Computed properties of Fr2TiH6 (P-3m1)

This crystal was built from Fr2HfF6 (P-3m1; itself a constructed crystal) by replacing F by H, then replacing Hf by Ti.

VASP relaxed the cell in HSE06, with PBE PAW potentials (H, Ti_sv, Fr_sv), a 520 eV cutoff, Gaussian smearing of 0.02 eV, 25% exact exchange screened at 0.2 1/Å, and energies, forces and stresses corrected to twice the k-points along each axis by r2SCAN's change. A copy was also relaxed with r2SCAN (VASP) and the machine-learned potential PET-MAD-S 1.6+D3(BJ).

Computing times, on virtual CPUs of a shared AMD EPYC server
Method | k-points | One run
HSE06 (VASP) | 3×3×3 | 7.2 min on 4 CPUs
r2SCAN (VASP) | 5×5×5 | 3.2 min on 1 CPU
RS-DDH (VASP) | 3×3×3 | 3.7 min on 4 CPUs
PET-MAD-S 1.6+D3(BJ) | n/a | under 1 s on 1 CPU
One run is the wall time to compute the 9-atom cell from scratch, at fixed geometry with those k-points, plus any analysis of its bands, orbitals and charges, which differs between methods. One run of RS-DDH (VASP) leaves out the run for its permittivity. Semilocal runs correct the energies, forces and stresses of HSE06 (VASP) for a coarse k-mesh, and a single run's time leaves them out.

The HSE06 k-mesh is coarse, which can put its gap about 0.1 eV off.

{"space_group": "P-3m1 (No. 164)", "abc_angstrom": [6.367, 6.367, 5.216], "angles": [90, 90, 120], "sites": [["H", "6i", 0.1384, 0.2768, 0.19], ["Ti", "1a", 0, 0, 0], ["Fr", "2d", 0.6667, 0.3333, 0.2979]]}

Band gap (eV): HSE06 gives 3.05, r2SCAN gives 1.75
Formation energy (eV/atom): HSE06 gives −0.084, r2SCAN gives −0.107, PET-MAD-S 1.6+D3(BJ) gives −0.081
Volume per atom (Å³): HSE06 gives 20.35, r2SCAN gives 19.93, PET-MAD-S 1.6+D3(BJ) gives 19.03
Bulk modulus (GPa): HSE06 gives 11, r2SCAN gives 13, PET-MAD-S 1.6+D3(BJ) gives 17
Harmonic-mean hole mass (m_e): r2SCAN gives 1.06

In HSE06 the gap is direct; the valence edge is mainly H s; the conduction edge is mainly Ti d. PBEsol in the program VASP disagrees on the harmonic-mean hole mass, giving 0.70 m_e. All-electron LDA in the program FLEUR disagrees on the band gap, giving 0.97 eV.

At 0 K, PBEsol in the program VASP finds it unstable, with imaginary vibration at the zone centre (down to 743i cm⁻¹).